Relaxed crystal structures

TcNiSi2 (P21), relaxed in r2SCAN:
{"group": "P2_1", "cell": {"a": 4.624, "b": 4.596, "c": 4.648, "beta": 89.54}, "sites": [["Tc", "2a", 0.139, 0.14, 0.8813], ["Ni", "2a", 0.3644, 0.8611, 0.3979], ["Si", "2a", 0.8316, 0.8447, 0.5912], ["Si", "2a", 0.6389, 0.1582, 0.0868]]}

Mo3Ni2Si3 (Cmcm), relaxed in r2SCAN:
{"group": "Cmcm", "cell": {"a": 3.529, "b": 9.712, "c": 12.131}, "sites": [["Mo", "8f", 0, 0.4438, 0.1191], ["Mo", "4c", 0, 0.1354, 0.25], ["Ni", "8f", 0, 0.7265, 0.0883], ["Si", "8f", 0, 0.1096, 0.0425], ["Si", "4c", 0, 0.8424, 0.25]]}

Mo4Ni3Si5 (Amm2), relaxed in r2SCAN:
{"group": "Amm2", "cell": {"a": 7.811, "b": 4.777, "c": 7.917}, "sites": [["Mo", "4c", 0.192, 0, 0.333], ["Mo", "4c", 0.3147, 0, 0.6647], ["Si", "4c", 0.2395, 0, 0.0112], ["Si", "2a", 0, 0, 0.811], ["Ni", "4d", 0, 0.2506, 0.0721], ["Ni", "2b", 0.5, 0, 0.1522], ["Si", "4e", 0.5, 0.2562, 0.9032]]}

CrNiSi (Cmcm), relaxed in r2SCAN:
{"group": "Cmcm", "cell": {"a": 4.693, "b": 8.003, "c": 7.624}, "sites": [["Cr", "8f", 0, 0.3285, 0.0655], ["Si", "4a", 0, 0, 0], ["Si", "4c", 0, 0.8106, 0.25], ["Ni", "8g", 0.2489, 0.0718, 0.25]]}

Nb3Ni2Si3 (Cmcm), relaxed in r2SCAN:
{"group": "Cmcm", "cell": {"a": 3.673, "b": 9.633, "c": 12.566}, "sites": [["Nb", "8f", 0, 0.4368, 0.1167], ["Nb", "4c", 0, 0.1294, 0.25], ["Ni", "8f", 0, 0.7219, 0.0955], ["Si", "8f", 0, 0.1157, 0.0384], ["Si", "4c", 0, 0.8439, 0.25]]}

NbNiSi (Cmcm), relaxed in r2SCAN:
{"group": "Cmcm", "cell": {"a": 4.784, "b": 8.296, "c": 7.868}, "sites": [["Nb", "8f", 0, 0.3296, 0.0651], ["Si", "4a", 0, 0, 0], ["Si", "4c", 0, 0.8126, 0.25], ["Ni", "8g", 0.2502, 0.0746, 0.25]]}

NbNiSi (P-62m), relaxed in r2SCAN:
{"group": "P-62m", "cell": {"a": 6.172, "c": 3.671}, "sites": [["Nb", "3f", 0.4177, 0, 0], ["Ni", "3g", 0.7529, 0, 0.5], ["Si", "1a", 0, 0, 0], ["Si", "2d", "1/3", "2/3", 0.5]]}
